Relaxed surfaces of Mg4Au3In (R-3m)

Miller indices refer to the conventional cell with roughly a = 4.8 Å, c = 23.3 Å. A slab's termination, or an adsorbate's site, needn't be the most stable one. Unless it was free, the lattice is the bulk crystal's, which may come from another functional.

A (10-10) slab (21 Au, 7 In and 28 Mg atoms), relaxed in RPBE:
56
Lattice="4.8153 0 0 0 23.7416 0 0 0 22.6803" pbc="T T F"
In 0 11.933 6.814
In 2.408 19.309 6.997
Mg 0 2.938 7.261
Mg 0 14.978 7.306
Au 0 17.788 7.309
Mg 0 21.06 7.251
Au 0 0.151 7.434
Mg 0 8.826 7.418
Au 0 5.931 7.485
Au 2.408 13.562 8.161
Mg 2.408 4.978 8.322
Au 2.408 7.824 8.476
Mg 2.408 10.679 8.512
Mg 2.408 22.937 8.533
Mg 2.408 16.616 8.61
Au 2.408 2.166 8.714
Mg 0 13.061 9.76
Mg 0 18.783 9.803
Au 0 21.693 9.934
Mg 0 7.089 10.002
Au 0 15.879 10.045
Mg 0 0.934 10.059
In 0 4.011 10.067
Au 0 10.164 10.097
Mg 2.408 20.85 11.066
Au 2.408 0 11.34
Au 2.408 5.768 11.285
Mg 2.408 8.769 11.284
In 2.408 11.871 11.34
Mg 2.408 14.973 11.396
Au 2.408 17.974 11.395
Mg 2.408 2.892 11.614
Au 0 7.862 12.635
Au 0 13.578 12.584
In 0 19.73 12.613
Mg 0 22.808 12.621
Au 0 2.049 12.746
Mg 0 16.653 12.678
Mg 0 4.959 12.878
Mg 0 10.68 12.921
Au 2.408 21.576 13.967
Mg 2.408 0.805 14.147
Mg 2.408 7.125 14.07
Mg 2.408 13.063 14.168
Au 2.408 15.917 14.205
Mg 2.408 18.764 14.358
Au 2.408 10.18 14.52
Au 0 17.811 15.195
Au 0 23.591 15.246
Mg 0 14.916 15.262
Mg 0 2.682 15.429
Au 0 5.954 15.371
Mg 0 8.763 15.375
Mg 0 20.804 15.419
In 2.408 4.433 15.683
In 0 11.809 15.866

A (10-10) slab with H added as an adsorbate (42 Au, 1 H, 14 In and 56 Mg atoms), relaxed in RPBE with the first 64 atoms held:
113
Lattice="9.6305 0 0 0 23.7416 0 0 0 22.6803" pbc="T T F"
In 0 11.933 5.564
In 4.815 11.933 5.564
In 2.408 19.309 5.747
In 7.223 19.309 5.747
Mg 0 2.938 6.011
Mg 4.815 2.938 6.011
Mg 0 21.06 6.001
Mg 4.815 21.06 6.001
Mg 0 14.978 6.056
Mg 4.815 14.978 6.056
Au 0 17.788 6.059
Au 4.815 17.788 6.059
Au 0 0.151 6.184
Au 4.815 0.151 6.184
Au 0 5.931 6.235
Au 4.815 5.931 6.235
Mg 0 8.826 6.168
Mg 4.815 8.826 6.168
Au 2.408 13.562 6.911
Au 7.223 13.562 6.911
Mg 2.408 4.978 7.072
Mg 7.223 4.978 7.072
Au 2.408 7.824 7.226
Au 7.223 7.824 7.226
Mg 2.408 10.679 7.262
Mg 7.223 10.679 7.262
Mg 2.408 22.937 7.283
Mg 7.223 22.937 7.283
Mg 2.408 16.616 7.36
Mg 7.223 16.616 7.36
Au 2.408 2.166 7.464
Au 7.223 2.166 7.464
Mg 0 13.061 8.51
Mg 4.815 13.061 8.51
Mg 0 18.783 8.553
Mg 4.815 18.783 8.553
Au 0 21.693 8.684
Au 4.815 21.693 8.684
Mg 0 0.934 8.809
Mg 4.815 0.934 8.809
In 0 4.011 8.817
In 4.815 4.011 8.817
Mg 0 7.089 8.752
Mg 4.815 7.089 8.752
Au 0 10.164 8.847
Au 4.815 10.164 8.847
Au 0 15.879 8.795
Au 4.815 15.879 8.795
Mg 2.408 20.85 9.816
Mg 7.223 20.85 9.816
Au 2.408 5.768 10.035
Au 7.223 5.768 10.035
Mg 2.408 8.769 10.034
Mg 7.223 8.769 10.034
Au 2.408 0 10.09
Au 7.223 0 10.09
In 2.408 11.871 10.09
In 7.223 11.871 10.09
Mg 2.408 14.973 10.146
Mg 7.223 14.973 10.146
Au 2.408 17.974 10.145
Au 7.223 17.974 10.145
Mg 2.408 2.892 10.364
Mg 7.223 2.892 10.364
Au 0 13.612 11.326
Au 4.815 13.563 11.326
In 4.815 19.754 11.335
Au 0 7.899 11.382
Au 4.815 7.872 11.391
Mg 0 16.677 11.448
Mg 4.815 16.665 11.427
In 0 19.751 11.37
Mg 0 22.826 11.377
Mg 4.815 22.825 11.375
Au 0 2.071 11.497
Au 4.815 2.075 11.497
Mg 0 4.989 11.61
Mg 4.815 4.972 11.62
Mg 0 10.722 11.667
Mg 4.815 10.692 11.662
Au 2.397 21.615 12.708
Au 7.234 21.615 12.708
Mg 2.404 7.149 12.823
Mg 7.226 7.149 12.823
Mg 2.42 0.841 12.901
Mg 7.21 0.841 12.901
Mg 2.402 13.106 12.899
Mg 7.229 13.106 12.899
Au 2.415 15.964 12.985
Au 7.215 15.964 12.985
Mg 2.414 18.791 13.036
Mg 7.216 18.791 13.036
Au 2.404 10.228 13.3
Au 7.226 10.228 13.3
Au 4.815 17.871 13.935
Mg 4.815 14.946 14
Mg 0 14.957 14.004
Au 0 17.83 13.994
Au 4.815 23.618 13.992
Au 0 23.687 13.974
Au 0 5.971 14.109
Au 4.815 6.002 14.103
Mg 0 8.795 14.121
Mg 4.815 8.804 14.129
Mg 4.815 20.829 14.135
Mg 4.815 2.71 14.179
Mg 0 2.765 14.161
Mg 0 20.921 14.174
In 2.423 4.494 14.492
In 7.207 4.494 14.492
In 0 11.85 14.619
In 4.815 11.853 14.599
H 0 19.178 15.153

A (10-10) slab with H added as an adsorbate (42 Au, 1 H, 14 In and 56 Mg atoms), relaxed in RPBE with the first 64 atoms held:
113
Lattice="9.6305 0 0 0 23.7416 0 0 0 22.6803" pbc="T T F"
In 0 11.933 5.564
In 4.815 11.933 5.564
In 2.408 19.309 5.747
In 7.223 19.309 5.747
Mg 0 2.938 6.011
Mg 4.815 2.938 6.011
Mg 0 21.06 6.001
Mg 4.815 21.06 6.001
Mg 0 14.978 6.056
Mg 4.815 14.978 6.056
Au 0 17.788 6.059
Au 4.815 17.788 6.059
Au 0 0.151 6.184
Au 4.815 0.151 6.184
Au 0 5.931 6.235
Au 4.815 5.931 6.235
Mg 0 8.826 6.168
Mg 4.815 8.826 6.168
Au 2.408 13.562 6.911
Au 7.223 13.562 6.911
Mg 2.408 4.978 7.072
Mg 7.223 4.978 7.072
Au 2.408 7.824 7.226
Au 7.223 7.824 7.226
Mg 2.408 10.679 7.262
Mg 7.223 10.679 7.262
Mg 2.408 22.937 7.283
Mg 7.223 22.937 7.283
Mg 2.408 16.616 7.36
Mg 7.223 16.616 7.36
Au 2.408 2.166 7.464
Au 7.223 2.166 7.464
Mg 0 13.061 8.51
Mg 4.815 13.061 8.51
Mg 0 18.783 8.553
Mg 4.815 18.783 8.553
Au 0 21.693 8.684
Au 4.815 21.693 8.684
Mg 0 0.934 8.809
Mg 4.815 0.934 8.809
In 0 4.011 8.817
In 4.815 4.011 8.817
Mg 0 7.089 8.752
Mg 4.815 7.089 8.752
Au 0 10.164 8.847
Au 4.815 10.164 8.847
Au 0 15.879 8.795
Au 4.815 15.879 8.795
Mg 2.408 20.85 9.816
Mg 7.223 20.85 9.816
Au 2.408 5.768 10.035
Au 7.223 5.768 10.035
Mg 2.408 8.769 10.034
Mg 7.223 8.769 10.034
Au 2.408 0 10.09
Au 7.223 0 10.09
In 2.408 11.871 10.09
In 7.223 11.871 10.09
Mg 2.408 14.973 10.146
Mg 7.223 14.973 10.146
Au 2.408 17.974 10.145
Au 7.223 17.974 10.145
Mg 2.408 2.892 10.364
Mg 7.223 2.892 10.364
Au 4.821 13.583 11.327
Au 9.625 13.583 11.327
Au 0.001 7.9 11.397
Au 4.814 7.9 11.397
Mg 0.011 16.666 11.417
Mg 4.805 16.666 11.417
In 0.014 19.737 11.357
In 4.801 19.737 11.357
Mg 4.824 22.82 11.371
Mg 9.622 22.82 11.371
Au 0.007 2.078 11.494
Au 4.809 2.078 11.494
Mg 4.832 4.988 11.6
Mg 9.614 4.988 11.6
Mg 0.013 10.712 11.703
Mg 4.803 10.712 11.703
Au 2.408 21.62 12.721
Au 7.223 21.682 12.75
Mg 2.408 7.061 12.786
Mg 7.223 7.172 12.845
Mg 2.408 0.799 12.88
Mg 7.223 0.904 12.924
Mg 2.408 13.117 12.912
Mg 7.223 13.121 12.895
Au 7.223 15.998 12.927
Au 2.408 15.951 12.98
Mg 2.408 18.811 13.147
Mg 7.223 18.862 13.1
Au 7.223 10.236 13.424
Au 2.408 10.427 13.644
Au 4.831 17.871 13.915
Au 9.615 17.871 13.915
Mg 4.841 14.972 14.001
Mg 9.605 14.972 14.001
Au 4.82 23.654 13.974
Au 9.626 23.654 13.974
Au 4.832 5.948 14.103
Au 9.614 5.948 14.103
Mg 0.042 8.779 14.133
Mg 4.774 8.779 14.133
Mg 0.003 20.862 14.144
Mg 4.813 20.862 14.144
Mg 0.118 2.749 14.163
Mg 4.697 2.749 14.163
In 7.223 4.368 14.283
H 2.408 8.756 14.264
In 4.882 11.91 14.622
In 9.564 11.91 14.622
In 2.408 4.623 14.756
